Relaxed structures: amorphous Pr0.5Zr0.5O1.07N0.46 on 4H-SiC

The learned potential PET-MAD made the insulator by melting and quenching. DFT then relaxed each cell, the stacks only partly.

A periodic stack with two interfaces, and hydrogen caps where the channel is cut (C120H24N20O45Pr18Si120Zr18), relaxed in r2SCAN:
365
Lattice="9.2284 5.328 0 -9.2284 5.328 0 0 0 45.38" pbc="T T T"
Si 4.557 7.964 0.034
Si -1.6 2.652 0.359
C 3.069 1.776 0.543
C -3.081 7.073 0.525
C -0.011 1.766 0.581
C -4.657 4.422 0.62
C 1.521 4.433 0.599
C 4.671 4.465 0.56
C -0.025 7.086 0.591
C 3.057 7.062 0.65
C 1.553 9.74 0.611
C -1.518 9.752 0.602
C -1.555 4.437 0.652
C -3.136 1.814 0.762
Si 0.003 1.774 2.538
Si -4.629 4.44 2.499
Si -1.543 4.446 2.55
Si 1.538 4.442 2.492
Si 4.632 4.444 2.478
Si -6.149 7.103 2.473
Si -3.078 7.098 2.464
Si -0.003 7.103 2.482
Si 3.069 7.097 2.513
Si -1.534 9.753 2.491
Si 1.545 9.757 2.493
Si 6.131 7.111 2.599
C -1.538 0.888 3.142
C 1.538 0.888 3.142
C -6.152 3.552 3.142
C -3.076 3.552 3.142
C 0 3.552 3.142
C 3.076 3.552 3.142
C 6.152 3.552 3.142
C -4.614 6.216 3.142
C -1.538 6.216 3.142
C 1.538 6.216 3.142
C 4.614 6.216 3.142
C 0 8.88 3.142
Si -1.538 0.888 5.036
Si 1.538 0.888 5.036
Si -6.152 3.552 5.036
Si -3.076 3.552 5.036
Si 0 3.552 5.036
Si 3.076 3.552 5.036
Si 6.152 3.552 5.036
Si -4.614 6.216 5.036
Si -1.538 6.216 5.036
Si 1.538 6.216 5.036
Si 4.614 6.216 5.036
Si 0 8.88 5.036
C -3.076 1.776 5.666
C 0 1.776 5.666
C 3.076 1.776 5.666
C -7.69 4.44 5.666
C -4.614 4.44 5.666
C -1.538 4.44 5.666
C 1.538 4.44 5.666
C 4.614 4.44 5.666
C 7.69 4.44 5.666
C -3.076 7.104 5.666
C 0 7.104 5.666
C 3.076 7.104 5.666
Si -3.076 1.776 7.554
Si 0 1.776 7.554
Si 3.076 1.776 7.554
Si -7.69 4.44 7.554
Si -4.614 4.44 7.554
Si -1.538 4.44 7.554
Si 1.538 4.44 7.554
Si 4.614 4.44 7.554
Si 7.69 4.44 7.554
Si -3.076 7.104 7.554
Si 0 7.104 7.554
Si 3.076 7.104 7.554
C 0 0 8.178
C -4.614 2.664 8.178
C -1.538 2.664 8.178
C 1.538 2.664 8.178
C 4.614 2.664 8.178
C -6.152 5.328 8.178
C -3.076 5.328 8.178
C 0 5.328 8.178
C 3.076 5.328 8.178
C 6.152 5.328 8.178
C -1.538 7.992 8.178
C 1.538 7.992 8.178
Si 0 0 10.071
Si -4.614 2.664 10.071
Si -1.538 2.664 10.071
Si 1.538 2.664 10.071
Si 4.614 2.664 10.071
Si -6.152 5.328 10.071
Si -3.076 5.328 10.071
Si 0 5.328 10.071
Si 3.076 5.328 10.071
Si 6.152 5.328 10.071
Si -1.538 7.992 10.071
Si 1.538 7.992 10.071
C -3.076 1.776 10.702
C 0 1.776 10.702
C 3.076 1.776 10.702
C -7.69 4.44 10.702
C -4.614 4.44 10.702
C -1.538 4.44 10.702
C 1.538 4.44 10.702
C 4.614 4.44 10.702
C 7.69 4.44 10.702
C -3.076 7.104 10.702
C 0 7.104 10.702
C 3.076 7.104 10.702
H -3.076 1.776 11.772
H 0 1.776 11.772
H 3.076 1.776 11.772
H -7.69 4.44 11.772
H -4.614 4.44 11.772
H -1.538 4.44 11.772
H 1.538 4.44 11.772
H 4.614 4.44 11.772
H 7.69 4.44 11.772
H -3.076 7.104 11.772
H 0 7.104 11.772
H 3.076 7.104 11.772
H -3.076 1.776 15.632
H 0 1.776 15.632
H 3.076 1.776 15.632
H -7.69 4.44 15.632
H -4.614 4.44 15.632
H -1.538 4.44 15.632
H 1.538 4.44 15.632
H 4.614 4.44 15.632
H 7.69 4.44 15.632
H -3.076 7.104 15.632
H 0 7.104 15.632
H 3.076 7.104 15.632
C -3.076 1.776 16.702
C 0 1.776 16.702
C 3.076 1.776 16.702
C -7.69 4.44 16.702
C -4.614 4.44 16.702
C -1.538 4.44 16.702
C 1.538 4.44 16.702
C 4.614 4.44 16.702
C 7.69 4.44 16.702
C -3.076 7.104 16.702
C 0 7.104 16.702
C 3.076 7.104 16.702
Si 0 0 17.333
Si -4.614 2.664 17.333
Si -1.538 2.664 17.333
Si 1.538 2.664 17.333
Si 4.614 2.664 17.333
Si -6.152 5.328 17.333
Si -3.076 5.328 17.333
Si 0 5.328 17.333
Si 3.076 5.328 17.333
Si 6.152 5.328 17.333
Si -1.538 7.992 17.333
Si 1.538 7.992 17.333
C 0 0 19.227
C -4.614 2.664 19.227
C -1.538 2.664 19.227
C 1.538 2.664 19.227
C 4.614 2.664 19.227
C -6.152 5.328 19.227
C -3.076 5.328 19.227
C 0 5.328 19.227
C 3.076 5.328 19.227
C 6.152 5.328 19.227
C -1.538 7.992 19.227
C 1.538 7.992 19.227
Si -3.076 1.776 19.85
Si 0 1.776 19.85
Si 3.076 1.776 19.85
Si -7.69 4.44 19.85
Si -4.614 4.44 19.85
Si -1.538 4.44 19.85
Si 1.538 4.44 19.85
Si 4.614 4.44 19.85
Si 7.69 4.44 19.85
Si -3.076 7.104 19.85
Si 0 7.104 19.85
Si 3.076 7.104 19.85
C -3.076 1.776 21.738
C 0 1.776 21.738
C 3.076 1.776 21.738
C -7.69 4.44 21.738
C -4.614 4.44 21.738
C -1.538 4.44 21.738
C 1.538 4.44 21.738
C 4.614 4.44 21.738
C 7.69 4.44 21.738
C -3.076 7.104 21.738
C 0 7.104 21.738
C 3.076 7.104 21.738
Si -1.538 0.888 22.369
Si 1.538 0.888 22.369
Si -6.152 3.552 22.369
Si -3.076 3.552 22.369
Si 0 3.552 22.369
Si 3.076 3.552 22.369
Si 6.152 3.552 22.369
Si -4.614 6.216 22.369
Si -1.538 6.216 22.369
Si 1.538 6.216 22.369
Si 4.614 6.216 22.369
Si 0 8.88 22.369
C -1.538 0.888 24.262
C 1.538 0.888 24.262
C -6.152 3.552 24.262
C -3.076 3.552 24.262
C 0 3.552 24.262
C 3.076 3.552 24.262
C 6.152 3.552 24.262
C -4.614 6.216 24.262
C -1.538 6.216 24.262
C 1.538 6.216 24.262
C 4.614 6.216 24.262
C 0 8.88 24.262
Si 4.611 4.451 24.849
Si -3.064 7.1 24.831
Si -3.065 1.779 24.919
Si -0.008 1.779 24.93
Si 3.066 1.77 24.862
Si -4.608 4.433 24.915
Si -1.536 4.432 24.923
Si 1.531 4.441 24.905
Si 7.694 4.447 24.904
Si 0.005 7.106 24.902
Si 3.077 7.102 24.903
Si 1.545 9.762 24.926
C -3.05 7.115 26.724
C -3.069 1.78 26.8
C -0.003 1.771 26.811
C -7.66 4.432 26.833
C -4.586 4.449 26.814
C -1.526 4.448 26.824
C 1.54 4.436 26.785
C 7.683 4.445 26.775
C 4.599 4.452 26.789
C -6.155 7.096 26.815
C 0.005 7.107 26.791
C 3.096 7.094 26.794
Si -4.595 7.988 26.985
Si -4.594 2.668 27.431
Si 0.017 5.331 27.427
Si 3.043 5.329 27.426
Si -3.048 5.366 27.427
Si -1.524 8.017 27.395
Si 1.555 7.965 27.425
Si -1.538 2.662 27.524
Si 1.505 2.665 27.493
Si -6.109 5.317 27.489
Si 6.157 5.334 27.456
Si -0.001 10.643 27.461
O -3.022 5.625 29.029
O -1.635 7.932 29.004
O -4.623 2.685 29.086
O 0.149 5.338 29.073
O 3.065 5.325 29.11
N 5.951 5.346 29.14
O -6.033 5.406 29.118
O 1.615 7.825 29.062
N -0.088 10.556 29.144
N -1.543 2.672 29.248
N 1.566 2.715 29.177
Pr 3.543 2.977 30.281
Zr 7.696 5.847 30.334
Zr 4.579 6.3 30.337
Zr 0.019 3.331 30.417
Pr -7.599 4.426 30.499
Pr -3.332 4.131 30.649
Zr 1.327 6.277 30.558
Zr -1.78 7.251 30.835
O 0.149 7.668 31.309
O 6.034 7.151 31.411
O -2.023 9.295 31.43
O 1.812 4.319 31.507
N -1.163 5.082 31.522
O -3.823 7.037 31.592
N -0.252 1.645 31.689
O 4.481 4.672 31.743
N 2.947 7.153 31.658
N -6.238 5.282 32.532
Zr 5.887 3.615 32.984
Zr 3.448 8.461 33.245
Zr 2.965 5.222 33.293
Pr 1.329 1.787 33.416
Zr -4.583 6.02 33.419
Pr -2.234 1.915 33.513
O -1.963 7.273 33.525
N -3.738 4.122 33.556
Zr -0.876 5.339 33.577
N 3.837 3.197 34.136
N 1.109 5.697 34.097
N 6.64 4.917 34.231
O -0.435 3.316 34.325
N 3.964 6.754 34.366
O 1.944 8.681 34.596
O 0.161 0.404 34.656
Pr -0.525 8.868 34.992
N -4.816 5.93 35.562
O -1.664 5.261 35.678
O -2.773 2.364 35.904
Zr 2.408 7.193 35.912
Zr -3.377 4.404 35.965
Pr 5.397 5.436 36.09
Zr 3.665 2.384 36.204
Pr 0.647 4.625 36.304
Pr -0.642 1.483 36.503
O 2.944 5.263 36.488
O 1.602 2.452 36.59
O 0.492 7.123 36.603
O 7.888 4.677 36.874
O 4.966 3.381 37.385
O 3.115 7.794 37.705
O -3.605 4.379 38.049
O -5.945 6.901 38.507
O 5.974 6.477 38.703
O -0.232 1.608 38.789
N 1.246 4.606 38.838
Pr -6.126 4.418 38.994
Pr 3.692 5.648 38.977
Pr 0.202 6.977 39.011
Zr 1.464 2.606 39.058
Pr 7.512 4.702 39.223
O -2.065 7.436 39.398
Zr -4.088 7.478 39.429
Zr -3.086 3.056 39.543
O 0.889 9.103 39.707
O 5.206 3.985 40.128
N -4.793 3.288 40.522
O 1.88 2.485 41.052
O -1.894 3.559 41.062
O 3.306 5.746 41.119
N -4.548 6.349 41.129
O 7.891 5.238 41.343
O 0.13 6.655 41.282
Pr 1.442 4.883 42.086
Pr -2.014 6.204 42.128
Pr 0.377 8.925 42.196
Pr 5.079 4.956 42.429
Zr -4.636 4.09 42.541
Zr -5.997 7.035 42.495
Pr -0.949 1.731 42.581
N -6.122 5.274 43.494
O 4.58 2.772 43.638
N -3.127 4.921 43.636
O -1.524 8.008 43.609
O 1.491 2.655 43.657
O -0.203 5.201 43.722
O 3.1 5.182 43.742
O 1.571 7.87 43.745
O -9.054 5.34 43.753
N 6.583 6.032 43.777
O 4.492 7.892 43.782
Si 1.529 2.684 45.312
Si 4.629 2.686 45.326
Si -3.119 5.24 45.301
Si -6.172 5.292 45.272
Si -0.033 5.312 45.335
Si 1.541 7.939 45.348
Si -1.538 7.986 45.273
Si 3.079 5.307 45.361
Si 6.269 5.458 45.352
Si 0.031 10.606 45.366

A periodic stack with two interfaces, and hydrogen caps where the channel is cut (C120H24N20O45Pr18Si120Zr18), relaxed in r2SCAN:
365
Lattice="9.2284 5.328 0 -9.2284 5.328 0 0 0 45.5389" pbc="T T T"
Si -6.125 5.344 -0.003
Si 1.555 7.988 0.013
Si -4.64 2.702 0.076
Si 6.15 5.286 0.376
C -0.014 1.74 0.541
C 1.591 4.43 0.548
C -7.676 4.44 0.606
C -1.516 4.404 0.563
C -4.586 4.466 0.643
C -6.165 7.095 0.631
C -3.085 7.096 0.589
C 0.01 7.096 0.591
C 6.152 7.095 0.574
C -1.52 9.734 0.598
C 4.608 4.411 0.655
C 3.077 7.123 0.661
Si -3.072 1.781 2.541
Si 0 1.774 2.467
Si -7.685 4.445 2.5
Si -1.529 4.429 2.472
Si 1.549 4.439 2.465
Si -4.612 4.452 2.517
Si -6.155 7.099 2.508
Si -3.077 7.096 2.488
Si 0 7.098 2.49
Si 3.066 7.106 2.523
Si -1.529 9.756 2.539
Si 4.605 4.428 2.554
C -1.538 0.888 3.142
C 1.538 0.888 3.142
C -6.152 3.552 3.142
C -3.076 3.552 3.142
C 0 3.552 3.142
C 3.076 3.552 3.142
C 6.152 3.552 3.142
C -4.614 6.216 3.142
C -1.538 6.216 3.142
C 1.538 6.216 3.142
C 4.614 6.216 3.142
C 0 8.88 3.142
Si -1.538 0.888 5.036
Si 1.538 0.888 5.036
Si -6.152 3.552 5.036
Si -3.076 3.552 5.036
Si 0 3.552 5.036
Si 3.076 3.552 5.036
Si 6.152 3.552 5.036
Si -4.614 6.216 5.036
Si -1.538 6.216 5.036
Si 1.538 6.216 5.036
Si 4.614 6.216 5.036
Si 0 8.88 5.036
C -3.076 1.776 5.666
C 0 1.776 5.666
C 3.076 1.776 5.666
C -7.69 4.44 5.666
C -4.614 4.44 5.666
C -1.538 4.44 5.666
C 1.538 4.44 5.666
C 4.614 4.44 5.666
C 7.69 4.44 5.666
C -3.076 7.104 5.666
C 0 7.104 5.666
C 3.076 7.104 5.666
Si -3.076 1.776 7.554
Si 0 1.776 7.554
Si 3.076 1.776 7.554
Si -7.69 4.44 7.554
Si -4.614 4.44 7.554
Si -1.538 4.44 7.554
Si 1.538 4.44 7.554
Si 4.614 4.44 7.554
Si 7.69 4.44 7.554
Si -3.076 7.104 7.554
Si 0 7.104 7.554
Si 3.076 7.104 7.554
C 0 0 8.178
C -4.614 2.664 8.178
C -1.538 2.664 8.178
C 1.538 2.664 8.178
C 4.614 2.664 8.178
C -6.152 5.328 8.178
C -3.076 5.328 8.178
C 0 5.328 8.178
C 3.076 5.328 8.178
C 6.152 5.328 8.178
C -1.538 7.992 8.178
C 1.538 7.992 8.178
Si 0 0 10.071
Si -4.614 2.664 10.071
Si -1.538 2.664 10.071
Si 1.538 2.664 10.071
Si 4.614 2.664 10.071
Si -6.152 5.328 10.071
Si -3.076 5.328 10.071
Si 0 5.328 10.071
Si 3.076 5.328 10.071
Si 6.152 5.328 10.071
Si -1.538 7.992 10.071
Si 1.538 7.992 10.071
C -3.076 1.776 10.702
C 0 1.776 10.702
C 3.076 1.776 10.702
C -7.69 4.44 10.702
C -4.614 4.44 10.702
C -1.538 4.44 10.702
C 1.538 4.44 10.702
C 4.614 4.44 10.702
C 7.69 4.44 10.702
C -3.076 7.104 10.702
C 0 7.104 10.702
C 3.076 7.104 10.702
H -3.076 1.776 11.772
H 0 1.776 11.772
H 3.076 1.776 11.772
H -7.69 4.44 11.772
H -4.614 4.44 11.772
H -1.538 4.44 11.772
H 1.538 4.44 11.772
H 4.614 4.44 11.772
H 7.69 4.44 11.772
H -3.076 7.104 11.772
H 0 7.104 11.772
H 3.076 7.104 11.772
H -3.076 1.776 15.632
H 0 1.776 15.632
H 3.076 1.776 15.632
H -7.69 4.44 15.632
H -4.614 4.44 15.632
H -1.538 4.44 15.632
H 1.538 4.44 15.632
H 4.614 4.44 15.632
H 7.69 4.44 15.632
H -3.076 7.104 15.632
H 0 7.104 15.632
H 3.076 7.104 15.632
C -3.076 1.776 16.702
C 0 1.776 16.702
C 3.076 1.776 16.702
C -7.69 4.44 16.702
C -4.614 4.44 16.702
C -1.538 4.44 16.702
C 1.538 4.44 16.702
C 4.614 4.44 16.702
C 7.69 4.44 16.702
C -3.076 7.104 16.702
C 0 7.104 16.702
C 3.076 7.104 16.702
Si 0 0 17.333
Si -4.614 2.664 17.333
Si -1.538 2.664 17.333
Si 1.538 2.664 17.333
Si 4.614 2.664 17.333
Si -6.152 5.328 17.333
Si -3.076 5.328 17.333
Si 0 5.328 17.333
Si 3.076 5.328 17.333
Si 6.152 5.328 17.333
Si -1.538 7.992 17.333
Si 1.538 7.992 17.333
C 0 0 19.227
C -4.614 2.664 19.227
C -1.538 2.664 19.227
C 1.538 2.664 19.227
C 4.614 2.664 19.227
C -6.152 5.328 19.227
C -3.076 5.328 19.227
C 0 5.328 19.227
C 3.076 5.328 19.227
C 6.152 5.328 19.227
C -1.538 7.992 19.227
C 1.538 7.992 19.227
Si -3.076 1.776 19.85
Si 0 1.776 19.85
Si 3.076 1.776 19.85
Si -7.69 4.44 19.85
Si -4.614 4.44 19.85
Si -1.538 4.44 19.85
Si 1.538 4.44 19.85
Si 4.614 4.44 19.85
Si 7.69 4.44 19.85
Si -3.076 7.104 19.85
Si 0 7.104 19.85
Si 3.076 7.104 19.85
C -3.076 1.776 21.738
C 0 1.776 21.738
C 3.076 1.776 21.738
C -7.69 4.44 21.738
C -4.614 4.44 21.738
C -1.538 4.44 21.738
C 1.538 4.44 21.738
C 4.614 4.44 21.738
C 7.69 4.44 21.738
C -3.076 7.104 21.738
C 0 7.104 21.738
C 3.076 7.104 21.738
Si -1.538 0.888 22.369
Si 1.538 0.888 22.369
Si -6.152 3.552 22.369
Si -3.076 3.552 22.369
Si 0 3.552 22.369
Si 3.076 3.552 22.369
Si 6.152 3.552 22.369
Si -4.614 6.216 22.369
Si -1.538 6.216 22.369
Si 1.538 6.216 22.369
Si 4.614 6.216 22.369
Si 0 8.88 22.369
C -1.538 0.888 24.262
C 1.538 0.888 24.262
C -6.152 3.552 24.262
C -3.076 3.552 24.262
C 0 3.552 24.262
C 3.076 3.552 24.262
C 6.152 3.552 24.262
C -4.614 6.216 24.262
C -1.538 6.216 24.262
C 1.538 6.216 24.262
C 4.614 6.216 24.262
C 0 8.88 24.262
Si -0.004 1.774 24.897
Si 3.081 1.779 24.873
Si -4.613 4.437 24.901
Si -1.541 4.436 24.898
Si 1.533 4.446 24.88
Si 4.615 4.442 24.907
Si 7.683 4.441 24.931
Si -3.077 7.103 24.899
Si -0.001 7.109 24.919
Si 3.075 7.105 24.9
Si 6.156 7.101 24.915
Si 1.533 9.768 24.909
C 3.086 1.797 26.739
C -3.072 1.777 26.836
C -0.005 1.783 26.787
C -7.7 4.45 26.803
C -4.616 4.439 26.795
C -1.554 4.435 26.795
C 1.514 4.46 26.753
C 4.601 4.451 26.814
C -3.086 7.103 26.787
C -0.009 7.12 26.835
C 3.074 7.107 26.791
C 7.661 4.448 26.852
Si 1.557 2.684 27.323
Si -1.532 2.668 27.435
Si 4.609 2.666 27.399
Si -3.082 5.333 27.416
Si -0.025 5.327 27.417
Si 3.039 5.328 27.396
Si -6.155 5.364 27.376
Si 1.55 8.008 27.444
Si 4.608 7.989 27.428
Si 6.118 5.34 27.508
Si 9.217 5.331 27.483
Si -1.57 7.992 27.474
O 1.611 2.709 28.957
O 2.955 5.269 29.043
O -6.092 5.469 28.986
O -1.465 2.69 29.139
O 4.656 2.699 29.061
O -0.092 5.279 29.058
O -3.013 5.368 29.075
O -1.695 7.96 29.111
O 1.654 7.998 29.095
O 4.621 7.966 29.078
N -0.046 0.094 29.191
O 5.957 5.409 29.189
Zr 0.352 1.83 30.109
Zr 4.224 4.316 30.448
Pr -5.911 3.981 30.498
Zr -1.576 4.456 30.546
Zr -3.34 6.955 30.532
Pr 1.346 6.282 30.6
Zr 5.732 7.001 30.727
Pr -1.032 9.4 30.794
N -3.334 3.578 31.383
N 5.872 3.457 31.495
N 0.073 3.645 31.528
N -1.5 6.305 31.536
N 3.999 6.225 31.607
O 3.059 3.305 31.667
O 1.306 1.072 31.828
O 1.095 8.451 31.848
O -4.607 6.122 31.893
O 7.377 6.241 31.888
Zr 1.369 2.94 32.818
Pr 4.728 2.923 33.463
Pr -3.818 4.478 33.469
Pr -7.713 4.83 33.489
Pr -0.854 7.294 33.624
O -0.703 9.682 33.795
Zr 7.486 6.222 33.939
O 2.732 4.055 34.122
Zr 3.081 6.259 34.237
O 3.454 8.485 34.205
O -2.356 2.826 34.336
N 0.501 1.882 34.565
O 5.858 5.035 34.574
O -2.991 6.586 34.64
O -5.895 6.057 34.722
N 1.141 6.541 34.697
Zr 2.278 2.139 35.839
Pr -0.916 3.367 36.111
O 3.715 6.028 36.123
O -1.809 1.073 36.348
Pr -6.008 4.164 36.444
O 1.406 3.95 36.667
Zr 5.835 5.229 36.671
Zr -3.302 6.69 36.656
Zr 0.798 6.43 36.828
N 4.324 2.915 36.9
N -1.217 6.497 37.044
N -7.285 6.057 37.263
N -4.093 5.012 37.556
O 1.634 8.158 37.695
Zr 3.157 4.548 37.911
O 7.108 4.261 38.029
Pr -0.256 0.529 38.281
N -0.911 2.881 38.47
N 4.825 5.697 38.577
N 1.219 5.586 38.748
Pr -5.751 6.702 39.099
Pr -2.994 3.172 39.505
N 2.861 3.521 39.632
Zr 0.72 3.603 39.563
Pr -1.298 6.705 39.58
Pr 2.264 7.412 39.831
O -3.522 7.616 39.786
Zr 6.02 4.469 39.856
O 1.083 1.448 40.02
O 6.98 6.271 40.653
N -2.275 4.957 40.93
O -1.435 8.812 40.981
O 0.488 6.915 41.228
O 4.209 7.987 41.266
O 0.326 3.672 41.549
O 1.667 9.435 41.462
O 5.054 4.315 41.665
Pr 0.117 1.35 42.172
Pr -3.277 7.378 42.33
Zr -0.054 8.451 42.418
Pr 2.78 3.951 42.47
Pr 5.511 6.458 42.639
Zr -1.348 4.429 42.713
Zr -6.094 3.664 42.785
N -1.649 2.539 43.602
N -1.517 7.958 43.741
O 1.521 2.485 43.833
O -2.942 5.355 43.84
N 3.507 5.574 43.794
O -0.029 10.392 43.825
O 4.427 2.69 43.902
O -6.051 5.309 43.88
O 0.072 5.301 43.865
O 1.646 8.079 43.878
O -4.652 2.841 43.992
Si -1.528 2.624 45.35
Si 3.149 5.398 45.431
Si -1.546 7.941 45.436
Si 1.539 2.623 45.465
Si -3.044 5.324 45.488
Si 0.047 5.313 45.495
Si -4.647 7.969 45.522
Si 0.016 10.607 45.459
